Relaxed structures from a DFT study of one Ru atom on free-standing monolayer 1H-NbS2 with one S vacancy in the upper face

They can include metastable forms and reference structures, such as a clean host or a free molecule. Learned potentials proposed many of the starting structures, and made any amorphous part.

A slab (Nb16RuS31, net moment 2 μB), relaxed in rev-vdW-DF2:
48
Lattice="13.3287 0 0 -6.6643 11.543 0 0 0 17" pbc="T T F"
S 6.445 11.487 6.71
S 1.694 3.093 6.759
S 9.921 0.007 7.011
S 11.597 2.897 6.963
S 3.379 5.749 7.041
S -0.025 5.807 7.021
S 1.651 8.624 7.037
S 4.979 8.624 6.96
S -3.142 11.496 6.984
S 5.047 2.913 7.072
S 8.33 2.911 7.084
S 6.708 5.813 7.123
S 9.936 5.785 7.091
S -1.661 8.641 7.058
S -4.966 8.701 7.08
S 0.05 11.534 7.06
Nb 1.565 0.946 7.839
Nb 11.604 0.936 8.492
Nb -0.032 3.795 8.464
Nb 6.621 9.661 8.465
Nb 5.109 0.987 8.638
Nb 8.331 0.99 8.644
Nb 3.327 3.801 8.572
Nb -1.685 6.728 8.622
Nb 1.702 6.696 8.588
Nb 5.001 6.769 8.627
Nb 0.025 9.613 8.625
Nb 3.349 9.585 8.557
Nb 6.718 3.858 8.683
Nb 10.006 3.861 8.652
Nb 8.358 6.79 8.688
Nb -3.261 9.586 8.677
S 1.567 2.451 9.879
Ru -5.283 11.517 10.033
S -1.602 2.789 10.098
S 0.024 5.661 10.106
S 5.049 8.747 10.124
S 3.423 11.535 10.128
S 4.975 2.895 10.188
S 8.363 2.891 10.236
S 3.342 5.689 10.161
S -3.332 5.787 10.22
S 6.669 5.837 10.214
S -1.607 8.606 10.213
S 1.705 8.618 10.153
S 0.072 11.511 10.222
S -5.106 9.065 10.29
S -3.027 11.427 10.286

A slab (Nb16RuS31, net moment 2 μB), relaxed in rev-vdW-DF2:
48
Lattice="13.3287 0 0 -6.6643 11.543 0 0 0 17" pbc="T T F"
S -6.48 11.395 6.69
S 3.145 11.477 6.759
S 3.386 0.006 6.981
S 6.674 0.059 7.037
S -1.712 3.078 7.001
S 1.661 8.615 7.022
S 5.043 8.592 6.983
S 8.367 8.59 7.028
S -1.616 8.662 7.048
S 1.627 2.886 7.11
S 4.952 2.903 7.135
S 8.297 2.925 7.092
S 3.36 5.71 7.084
S -3.342 5.818 7.072
S 0.02 5.788 7.079
S 6.655 5.765 7.104
Nb 11.749 0.874 7.828
Nb 1.657 0.883 8.5
Nb 3.406 9.625 8.459
Nb 6.73 9.628 8.495
Nb 5.004 0.949 8.639
Nb 8.38 0.98 8.582
Nb 1.707 6.722 8.627
Nb -1.668 6.756 8.638
Nb -3.305 9.646 8.563
Nb 0.04 9.683 8.588
Nb 0.01 3.919 8.695
Nb 3.296 3.861 8.7
Nb 6.634 3.89 8.701
Nb 9.935 3.937 8.661
Nb 4.971 6.713 8.662
Nb 8.329 6.723 8.662
S 10.439 0.138 9.877
Ru -0.658 1.199 10.028
S 3.254 0.003 10.134
S -5.027 8.748 10.132
S 1.764 8.737 10.105
S 5.066 8.768 10.09
S 6.749 0.047 10.178
S 4.948 2.858 10.228
S 8.346 2.866 10.2
S 3.323 5.77 10.247
S 6.652 5.807 10.247
S -3.329 5.856 10.246
S 0.028 5.858 10.216
S -1.63 8.72 10.153
S 1.377 2.586 10.31
S -1.702 3.206 10.303

A slab (Nb16RuS31, net moment 3 μB), relaxed in rev-vdW-DF2:
48
Lattice="13.3287 0 0 -6.6643 11.543 0 0 0 17" pbc="T T F"
Ru -0.007 1.703 6.662
S 1.822 3.03 6.911
S 11.49 3.026 6.917
S -0.001 5.83 7.045
S -3.269 11.536 7.043
S 3.362 5.81 7.145
S 6.662 5.768 7.126
S 9.962 5.809 7.145
S 4.992 8.601 7.131
S 8.337 8.603 7.133
S -1.679 8.671 7.13
S 1.677 8.674 7.133
S 3.266 11.537 7.052
S 6.665 0.021 7.163
S 5.05 2.893 7.151
S 8.274 2.895 7.154
S 6.658 11.386 7.829
Nb -0.005 3.933 8.544
Nb 1.893 1.134 8.561
Nb 11.434 1.135 8.576
Nb 4.968 0.97 8.706
Nb 8.356 0.974 8.711
Nb 3.365 3.862 8.682
Nb 6.66 3.909 8.729
Nb 9.965 3.867 8.686
Nb -1.646 6.713 8.677
Nb 1.647 6.714 8.679
Nb 5.03 6.7 8.733
Nb 8.291 6.696 8.732
Nb -3.336 9.635 8.684
Nb -0.003 9.608 8.692
Nb 3.342 9.636 8.684
Nb 6.666 9.294 8.776
S -1.637 2.907 10.18
S 1.63 2.903 10.171
S -0.002 5.726 10.223
S -1.677 8.654 10.242
S 1.674 8.658 10.241
S -3.402 11.531 10.242
S 3.393 11.528 10.247
S 6.662 0.009 10.253
S 4.987 2.892 10.266
S 8.335 2.896 10.268
S -3.325 5.768 10.256
S 3.318 5.767 10.255
S 6.662 5.765 10.338
S -4.943 8.638 10.329
S 4.943 8.638 10.332

A slab (Nb16RuS31, net moment 2 μB), relaxed in rev-vdW-DF2:
48
Lattice="13.3287 0 0 -6.6643 11.543 0 0 0 17" pbc="T T F"
S -1.696 3.093 6.786
S 1.686 3.097 6.783
S -3.143 11.37 6.784
S 3.141 11.376 6.787
S -0.002 11.479 6.943
S 5.029 2.956 6.961
S 8.291 2.958 6.965
S -0.006 5.8 7.038
S -1.65 8.59 7.024
S 1.65 8.587 7.016
S 3.371 5.806 7.066
S 6.662 5.844 7.116
S 9.948 5.806 7.071
S 5.039 8.671 7.083
S 8.284 8.672 7.082
S -0.001 0.034 7.249
Nb 2.034 1.143 8.071
Nb 11.297 1.143 8.081
Nb 5.063 1.003 8.47
Nb 8.271 1.006 8.468
Nb -0.005 3.813 8.506
Nb 3.362 3.835 8.552
Nb 6.651 3.829 8.601
Nb 9.962 3.829 8.554
Nb -1.674 6.702 8.633
Nb 1.667 6.709 8.63
Nb -3.3 9.568 8.552
Nb 0.008 9.57 8.573
Nb 3.294 9.575 8.552
Nb 4.973 6.751 8.683
Nb 8.352 6.759 8.687
Nb 6.662 9.635 8.721
Ru 0.007 0.751 9.489
S 3.319 0.055 9.948
S 10.008 0.049 9.952
S 1.594 2.695 10.038
S 11.734 2.692 10.043
S 6.665 0.002 10.069
S 4.984 2.858 10.12
S 8.335 2.859 10.115
S -0.002 5.669 10.15
S 3.307 5.707 10.186
S 10.012 5.705 10.187
S 6.66 5.776 10.204
S -1.664 8.662 10.164
S 1.664 8.655 10.169
S 4.964 8.747 10.212
S -4.971 8.751 10.217

A slab (Nb16RuS31, net moment 2 μB), relaxed in rev-vdW-DF2:
48
Lattice="13.3287 0 0 -6.6643 11.543 0 0 0 17" pbc="T T F"
S 1.528 2.963 6.234
S 4.952 3.128 6.152
S 0.121 11.421 6.184
S 9.989 0.042 6.293
S 11.564 3.022 6.314
S 8.305 2.965 6.374
S -0.121 5.848 6.431
S 3.284 5.796 6.388
S 1.631 8.624 6.374
S 5.033 8.666 6.416
S 6.673 5.849 6.462
S 9.933 5.874 6.497
S 6.59 11.477 6.456
S -4.95 8.74 6.666
S -1.854 8.772 6.664
S 3.2 0.032 7.236
Nb 5.271 1.2 7.422
Nb 11.652 1.115 7.77
Ru 1.253 1.239 7.795
Nb 8.333 1.028 7.868
Nb 3.164 3.834 7.873
Nb -0.019 3.867 7.917
Nb 3.313 9.668 7.881
Nb 6.621 3.895 7.951
Nb 9.939 3.91 7.992
Nb 1.617 6.708 7.963
Nb 4.942 6.716 7.993
Nb 0.03 9.612 7.965
Nb -1.73 6.735 8.094
Nb 8.285 6.755 8.119
Nb 6.615 9.584 8.056
Nb -3.403 9.547 8.56
S 6.584 0.066 9.33
S 10.091 0.063 9.406
S 4.918 2.776 9.397
Nb 3.273 1.013 9.504
S 8.291 2.873 9.498
S 11.642 2.88 9.475
S 3.277 5.684 9.496
S 1.702 8.675 9.502
S 4.919 8.688 9.53
S 1.576 2.77 9.603
S -0.015 5.729 9.554
S 6.573 5.719 9.586
S 9.951 5.745 9.642
S -1.482 8.613 9.726
S 8.072 8.58 9.786
S -3.39 10.751 10.848

A slab (Nb16RuS31, net moment 2 μB), relaxed in rev-vdW-DF2:
48
Lattice="13.3287 0 0 -6.6643 11.543 0 0 0 17" pbc="T T F"
S 4.931 3.169 6.132
S 1.528 3.014 6.332
S 0.166 11.392 6.282
S 8.327 2.926 6.409
S 10.068 0.036 6.54
S 11.623 2.931 6.518
S -0.093 5.827 6.534
S 3.27 5.865 6.459
S 6.662 5.876 6.461
S 1.667 8.667 6.544
S -3.363 5.837 6.558
S 4.996 8.739 6.562
S -1.825 8.761 6.745
S -4.957 8.775 6.766
S 3.218 0.004 7.23
Nb 5.293 1.247 7.382
Ru 1.377 1.325 7.911
Nb 3.202 3.897 7.902
Nb 6.661 3.929 7.942
Nb 8.311 1.041 7.996
Nb -0.012 3.875 8.064
Nb 9.892 3.869 8.066
Nb 1.615 6.73 8.085
Nb 4.962 6.717 8.058
Nb 8.275 6.707 8.135
Nb 0.016 9.606 8.099
Nb 3.318 9.669 8.136
Nb 11.516 1.147 8.186
Nb -1.713 6.721 8.163
Nb 6.592 9.399 8.257
Nb -3.375 9.516 8.625
S 13.312 0.007 9.218
S 6.439 0.1 9.408
S 4.952 2.841 9.38
Nb 3.405 1.006 9.484
S 8.227 2.904 9.588
S 3.298 5.689 9.578
S 6.581 5.699 9.628
S 9.874 0.065 9.678
S 1.678 2.829 9.655
S 11.572 2.986 9.694
S -0.021 5.739 9.672
S 9.938 5.741 9.68
S 4.875 8.573 9.744
S 1.641 8.659 9.67
S -1.517 8.574 9.827
S 8.139 8.473 9.895
S -3.47 10.77 10.868

A slab (Nb16RuS31, net moment 2 μB), relaxed in rev-vdW-DF2:
48
Lattice="13.3287 0 0 -6.6643 11.543 0 0 0 17" pbc="T T F"
S -0.002 5.669 6.85
S 3.307 5.707 6.815
S 10.013 5.704 6.814
S 6.66 5.775 6.795
S -4.971 8.749 6.783
S -1.664 8.66 6.835
S 1.664 8.655 6.832
S 4.964 8.746 6.786
S 6.666 0.003 6.933
S 4.985 2.858 6.881
S 8.336 2.858 6.885
S 10.01 0.049 7.048
S 3.318 0.053 7.05
S 1.594 2.695 6.96
S 11.732 2.692 6.956
Ru 0.006 0.758 7.505
Nb 4.974 6.749 8.317
Nb 8.351 6.757 8.313
Nb 6.662 9.631 8.277
Nb 3.363 3.834 8.449
Nb 6.653 3.829 8.4
Nb 9.96 3.828 8.448
Nb -1.674 6.701 8.367
Nb 1.665 6.709 8.37
Nb -3.3 9.568 8.447
Nb 0.006 9.57 8.427
Nb 3.295 9.575 8.447
Nb 5.06 1.003 8.53
Nb 8.273 1.006 8.533
Nb -0.005 3.815 8.493
Nb 2.033 1.146 8.928
Nb 11.297 1.146 8.921
S -0.001 0.034 9.741
S 3.372 5.807 9.933
S 6.662 5.844 9.885
S 9.948 5.806 9.93
S 5.039 8.671 9.917
S 8.283 8.67 9.918
S 5.03 2.956 10.04
S 8.29 2.957 10.038
S -0.006 5.8 9.963
S -1.65 8.59 9.976
S 1.65 8.588 9.982
S -0.002 11.48 10.056
S -1.694 3.094 10.216
S 1.685 3.097 10.217
S -3.145 11.37 10.215
S 3.143 11.375 10.213

A slab (Nb16RuS31, net moment 2 μB), relaxed in rev-vdW-DF2:
48
Lattice="13.3287 0 0 -6.6643 11.543 0 0 0 17" pbc="T T F"
S 6.473 11.371 6.694
S -3.145 11.46 6.762
S 6.655 0.037 7.034
S 1.701 3.056 6.996
S -1.668 8.594 7.017
S 1.605 8.648 7.049
S 4.956 8.577 7.02
S 8.29 8.582 6.983
S 3.272 11.524 6.976
S -1.631 2.873 7.104
S 5.031 2.904 7.095
S 8.37 2.888 7.122
S 9.963 5.698 7.087
S -0.024 5.771 7.076
S 3.339 5.796 7.075
S 6.665 5.75 7.103
Nb 1.575 0.851 7.826
Nb 11.661 0.873 8.485
Nb -3.394 9.601 8.469
Nb 6.598 9.592 8.498
Nb 8.331 0.946 8.629
Nb 4.95 0.953 8.584
Nb -1.707 6.709 8.627
Nb 1.666 6.736 8.636
Nb 3.3 9.615 8.564
Nb -0.058 9.669 8.587
Nb 10.028 3.848 8.694
Nb -0.011 3.903 8.693
Nb 3.387 3.914 8.659
Nb 6.705 3.871 8.695
Nb 4.996 6.721 8.659
Nb 8.344 6.699 8.663
S 2.886 0.126 9.873
Ru 0.652 1.188 10.023
S -1.766 8.713 10.117
S 5.022 8.737 10.139
S 8.262 8.752 10.094
S 3.406 11.525 10.124
S 6.588 0.028 10.176
S 4.985 2.849 10.194
S 8.378 2.84 10.227
S -0.031 5.839 10.216
S 3.325 5.837 10.239
S 6.666 5.789 10.243
S 10.001 5.75 10.24
S 1.619 8.705 10.152
S -1.38 2.565 10.302
S 1.699 3.19 10.306

A slab (Nb16RuS31, net moment 2 μB), relaxed in rev-vdW-DF2:
48
Lattice="13.3287 0 0 -6.6643 11.543 0 0 0 17" pbc="T T F"
S -0.004 0.011 6.819
S 6.668 0.016 6.981
S -1.663 2.936 6.991
S 1.651 2.938 6.992
S 4.99 2.887 7.041
S 8.34 2.886 7.028
S -0.005 5.819 7.006
S 3.334 5.775 6.994
S 6.664 5.785 7.038
S 9.99 5.768 6.981
S -4.954 8.649 6.981
S -1.632 8.643 6.996
S 1.626 8.645 7.004
S 4.948 8.649 6.983
S -3.302 11.52 6.988
S 3.295 11.525 6.99
Nb 1.629 0.947 8.487
Nb 11.696 0.948 8.494
Nb -0.009 3.897 8.541
Nb -3.288 9.599 8.537
Nb 3.29 9.61 8.538
Nb 6.664 9.663 8.469
Nb 5.045 0.944 8.58
Nb 8.282 0.96 8.582
Nb 6.684 3.842 8.607
Nb 3.344 3.888 8.581
Nb 9.98 3.899 8.583
Nb -1.703 6.733 8.577
Nb 1.679 6.732 8.58
Nb 4.975 6.712 8.578
Nb 8.374 6.712 8.577
Nb -0.013 9.66 8.577
S -1.629 2.855 10.104
S 1.617 2.853 10.1
S 4.972 2.877 10.137
S -0.007 5.786 10.138
S 6.664 5.808 10.134
S -5.016 8.726 10.093
S -1.663 8.662 10.142
S 1.657 8.665 10.136
S 5.01 8.728 10.094
S -3.391 11.531 10.098
S 3.381 11.534 10.102
Ru 6.663 11.537 10.088
S 6.666 0.003 10.181
S 8.358 2.875 10.151
S -3.33 5.778 10.181
S 3.325 5.783 10.168

A slab (Nb16RuS31, net moment 3 μB), relaxed in rev-vdW-DF2:
48
Lattice="13.3287 0 0 -6.6643 11.543 0 0 0 17" pbc="T T F"
Ru 5.206 10.71 6.661
S 9.81 0.09 6.92
S 4.972 8.462 6.915
S -4.942 8.618 7.045
S 1.635 8.641 7.046
S 3.405 0.032 7.132
S 6.635 0.023 7.145
S 1.733 2.933 7.13
S 5.021 2.902 7.127
S -1.674 2.957 7.054
S 3.335 5.739 7.146
S 0.011 5.767 7.135
S -1.663 8.673 7.132
S 8.314 2.942 7.155
S 6.705 5.734 7.153
S -3.332 5.771 7.163
S 0.153 0.096 7.823
Nb 3.274 9.591 8.546
Nb 11.42 1.083 8.58
Nb 6.648 9.351 8.566
Nb 5.031 1.028 8.732
Nb 8.319 0.991 8.687
Nb 0.01 3.84 8.684
Nb 3.399 3.849 8.734
Nb 6.63 3.833 8.731
Nb 10.02 3.832 8.713
Nb 5.023 6.71 8.683
Nb -1.64 6.752 8.693
Nb 1.696 6.771 8.68
Nb 8.329 6.768 8.708
Nb -3.331 9.625 8.684
Nb 0.048 9.625 8.678
Nb 1.97 1.135 8.771
S -1.602 2.851 10.248
S 0.024 5.777 10.241
S -5.003 8.736 10.244
S -1.648 8.68 10.242
S 1.724 8.693 10.226
S 4.985 8.692 10.173
S 3.348 11.519 10.181
S 6.691 0.007 10.257
S 5.023 2.903 10.339
S 8.345 2.887 10.27
S 1.676 2.953 10.33
S -3.323 5.78 10.256
S 3.35 5.797 10.256
S 6.673 5.79 10.268
S -3.268 11.517 10.327
